Relaxed structures: Pm-3m ScRh3(111) on P63mc BeO(0001)A

1 cell of ScRh3(111) on 4 of BeO(0001)A, with [1-10] along [11-20]; the film is strained by −2.3% and −2.3% in the plane and +1.5% along its normal. The learned potential PET-MAD placed the film on the substrate, for up to three pairs of terminations. DFT then relaxed up to 6 Å on each side of the interface, with the rest of the substrate held and the rest of the film rigid, and the same atoms of each slab alone.

The interface (36 Be, 36 O, 18 Rh and 6 Sc atoms), relaxed in r2SCAN+rVV10:
96
Lattice="5.3774 0 0 -2.6887 4.657 0 0 0 46.08" pbc="T T F"
Be -1.344 2.332 6.961
O 4.033 0.873 7.527
O -0.081 3.062 7.527
O 2.77 3.061 7.526
O 1.344 0.78 7.683
Be 1.344 3.884 7.917
Be 0.093 1.503 8.18
Be 2.596 1.503 8.178
Be -1.345 3.991 8.178
O 1.343 3.883 9.667
O -0.001 1.554 9.792
O 2.688 1.554 9.79
O -1.346 3.882 9.79
Be 1.344 0.777 10.324
Be 4.032 0.77 10.289
Be 0.007 3.111 10.289
Be 2.68 3.111 10.289
O 1.344 0.776 11.94
O 4.033 0.776 11.94
O 0 3.105 11.94
O 2.689 3.105 11.94
Be 0 1.552 12.473
Be 2.689 1.552 12.473
Be -1.344 3.881 12.473
Be 1.344 3.881 12.473
O 0 1.552 14.123
O 2.689 1.552 14.123
O -1.344 3.881 14.123
O 1.344 3.881 14.123
Be 1.344 0.776 14.656
Be 4.033 0.776 14.656
Be 0 3.105 14.656
Be 2.689 3.105 14.656
O 1.344 0.776 16.306
O 4.033 0.776 16.306
O 0 3.105 16.306
O 2.689 3.105 16.306
Be 0 1.552 16.839
Be 2.689 1.552 16.839
Be -1.344 3.881 16.839
Be 1.344 3.881 16.839
O 0 1.552 18.489
O 2.689 1.552 18.489
O -1.344 3.881 18.489
O 1.344 3.881 18.489
Be 1.344 0.776 19.022
Be 4.033 0.776 19.022
Be 0 3.105 19.022
Be 2.689 3.105 19.022
O 1.344 0.776 20.672
O 4.033 0.776 20.672
O 0 3.105 20.672
O 2.689 3.105 20.672
Be 0 1.552 21.206
Be 2.689 1.552 21.206
Be -1.344 3.881 21.206
Be 1.344 3.881 21.206
O -0.006 1.556 22.843
O 2.689 1.554 22.845
O -1.346 3.88 22.846
O 1.345 3.88 22.843
Be 1.337 0.78 23.347
Be 4.033 0.757 23.407
Be 0.016 3.114 23.407
Be 2.673 3.114 23.403
O 1.334 0.782 24.984
O 4.028 0.796 25.04
O -0.021 3.098 25.04
O 2.719 3.087 25.042
Be 2.69 1.543 25.447
Be -1.337 3.885 25.447
Be -0.031 1.569 25.498
Sc 1.389 3.853 26.577
Rh 0.312 1.362 27.845
Rh 3.007 1.455 27.855
Rh -1.11 3.631 27.853
Rh 0.43 4.392 29.907
Rh 1.719 2.129 30.009
Rh -2.344 4.407 30.004
Sc -0.962 2.091 30.147
Sc 1.741 0.53 32.215
Rh 4.427 0.527 32.294
Rh 0.398 2.863 32.294
Rh 3.081 2.861 32.302
Rh 0.377 1.319 34.557
Rh 3.066 1.318 34.557
Rh -0.967 3.646 34.555
Sc 1.722 3.647 34.557
Sc -0.968 2.098 36.788
Rh 1.721 2.086 36.822
Rh -2.304 4.429 36.824
Rh 0.368 4.428 36.821
Rh 4.413 0.555 39.019
Rh 0.372 2.87 39.023
Rh 3.073 2.87 39.023
Sc 1.723 0.546 39.125

The strained slab of Pm-3m ScRh3(111) alone (18 Rh and 6 Sc atoms), relaxed in r2SCAN+rVV10:
24
Lattice="5.3774 0 0 -2.6887 4.657 0 0 0 25.6" pbc="T T F"
Sc 1.708 3.653 7.089
Rh 0.35 1.332 7.196
Rh 3.062 1.33 7.2
Rh -0.981 3.642 7.2
Sc -0.976 2.098 9.429
Rh 1.713 2.109 9.391
Rh -2.33 4.42 9.391
Rh 0.383 4.418 9.393
Sc 1.711 0.548 11.67
Rh 4.402 0.546 11.656
Rh 0.367 2.873 11.656
Rh 3.06 2.872 11.652
Rh 0.365 1.323 13.939
Rh 3.055 1.323 13.939
Rh -0.978 3.65 13.937
Sc 1.71 3.651 13.939
Sc -0.979 2.103 16.17
Rh 1.71 2.09 16.204
Rh -2.315 4.434 16.206
Rh 0.357 4.433 16.203
Rh 4.401 0.56 18.401
Rh 0.361 2.874 18.405
Rh 3.062 2.874 18.405
Sc 1.712 0.55 18.507

The interface (36 Be, 36 O, 18 Rh and 6 Sc atoms), relaxed in r2SCAN+rVV10:
96
Lattice="5.3774 0 0 -2.6887 4.657 0 0 0 46.08" pbc="T T F"
O 1.344 0.777 7.055
O -0.002 3.108 7.055
O 2.69 3.108 7.054
Be -1.345 3.884 7.459
Be 0.241 1.694 7.575
Be 2.448 1.693 7.572
Be 1.344 3.609 7.57
O 1.344 3.898 9.15
O -0.014 1.545 9.151
O 2.703 1.545 9.151
O -1.345 3.882 9.2
Be 1.344 0.745 9.709
Be 4.033 0.777 9.705
Be -0.028 3.122 9.708
Be 2.716 3.122 9.708
O 1.344 0.776 11.343
O 4.033 0.776 11.343
O 0 3.105 11.343
O 2.689 3.105 11.343
Be 0 1.552 11.876
Be 2.689 1.552 11.876
Be -1.344 3.881 11.876
Be 1.344 3.881 11.876
O 0 1.552 13.526
O 2.689 1.552 13.526
O -1.344 3.881 13.526
O 1.344 3.881 13.526
Be 1.344 0.776 14.059
Be 4.033 0.776 14.059
Be 0 3.105 14.059
Be 2.689 3.105 14.059
O 1.344 0.776 15.709
O 4.033 0.776 15.709
O 0 3.105 15.709
O 2.689 3.105 15.709
Be 0 1.552 16.242
Be 2.689 1.552 16.242
Be -1.344 3.881 16.242
Be 1.344 3.881 16.242
O 0 1.552 17.892
O 2.689 1.552 17.892
O -1.344 3.881 17.892
O 1.344 3.881 17.892
Be 1.344 0.776 18.425
Be 4.033 0.776 18.425
Be 0 3.105 18.425
Be 2.689 3.105 18.425
O 1.344 0.776 20.076
O 4.033 0.776 20.076
O 0 3.105 20.076
O 2.689 3.105 20.076
Be 0 1.552 20.609
Be 2.689 1.552 20.609
Be -1.344 3.881 20.609
Be 1.344 3.881 20.609
O 0 1.544 22.247
O 2.688 1.559 22.257
O -1.352 3.874 22.253
O 1.351 3.874 22.253
Be 1.352 0.767 22.785
Be 4.025 0.768 22.784
Be 0 3.103 22.771
Be 2.689 3.105 22.828
O 1.363 0.76 24.416
O 4.014 0.76 24.415
O 0 3.098 24.387
O 2.688 3.107 24.553
Be -0.001 1.546 24.894
Be 2.689 1.508 25.005
Be -1.273 3.884 25.014
Be 1.272 3.884 25.015
O 0 1.52 26.415
Rh 0.005 4.649 27.355
Rh 1.397 2.342 27.651
Rh 3.975 2.341 27.654
Sc 2.69 4.651 27.741
Rh 1.345 0.838 29.939
Rh 4.029 0.84 29.933
Rh 2.692 3.146 29.904
Sc 0.005 3.198 29.852
Rh 0.006 1.609 32.163
Sc 2.692 1.606 32.204
Rh -1.331 3.926 32.175
Rh 1.343 3.929 32.177
Sc 0.002 0.041 34.455
Rh 2.691 0.04 34.453
Rh -1.342 2.369 34.455
Rh 1.346 2.369 34.455
Rh 1.354 0.823 36.722
Rh 4.026 0.822 36.719
Sc 0.002 3.149 36.686
Rh 2.69 3.136 36.72
Rh 0.005 1.606 38.917
Rh -1.335 3.921 38.921
Rh 1.341 3.921 38.921
Sc 2.693 1.596 39.023
